Relaxed point defects in Ta4N3C (P-6m2)

Each is one defect in a periodic cell, named by the atoms that it adds and removes. Nearby atoms may have rearranged, and its site needn't be the most stable one. Unless it was free, the lattice is the bulk crystal's, which may come from another functional.

One interstitial H atom (C6HN18Ta24, net moment 1.7 μB), relaxed in r2SCAN with the lattice free:
49
Lattice="-2.9691 -5.1427 -11.5011 0 0 -17.2517 5.9383 0 23.0022" pbc="T T T"
C -2.966 -5.141 -20.104
N -1.472 -2.58 -20.109
N -1.472 -2.581 -17.233
C -0.001 -0.006 -17.238
Ta 0 -3.434 -15.796
N -1.473 -2.582 -14.358
C 0.001 -0.006 -14.354
N -0.001 -5.111 -14.343
Ta 0.001 -3.43 -12.921
N -0.002 -5.13 -11.483
N -1.456 -2.591 -11.498
N 1.471 -2.58 -11.483
C 0.004 -0.001 -11.487
Ta -0.003 -3.429 -10.045
Ta 1.482 -0.846 -10.044
N -0.001 -5.13 -8.608
N -1.455 -2.589 -8.593
N 1.471 -2.579 -8.608
Ta 0 -3.431 -7.17
Ta 1.478 -0.853 -7.173
N 0 -5.13 -5.732
N -1.472 -2.579 -5.732
N 1.455 -2.589 -5.747
Ta 2.969 -3.501 -4.295
Ta 0.003 -3.429 -4.295
H 2.969 -1.716 -4.295
Ta 1.423 -0.824 -4.295
N 0.002 -5.13 -2.857
N 1.456 -2.591 -2.842
Ta -0.001 -3.43 -1.419
Ta 2.971 -3.438 -1.417
Ta 1.476 -0.857 -1.417
N 0.001 -5.111 0.003
N 1.473 -2.582 0.019
Ta 2.979 -3.439 1.455
Ta 1.472 -0.864 1.455
Ta 4.456 -0.846 1.455
N 1.472 -2.581 2.893
Ta 2.969 -3.438 4.331
Ta 1.478 -0.855 4.331
Ta 4.46 -0.855 4.331
C 2.966 -5.141 5.765
Ta 2.959 -3.439 7.207
Ta 4.466 -0.864 7.207
Ta 2.967 -3.438 10.079
Ta 4.461 -0.857 10.079
Ta 4.515 -0.824 12.957
Ta 4.46 -0.853 15.835
C 5.934 -0.001 20.149
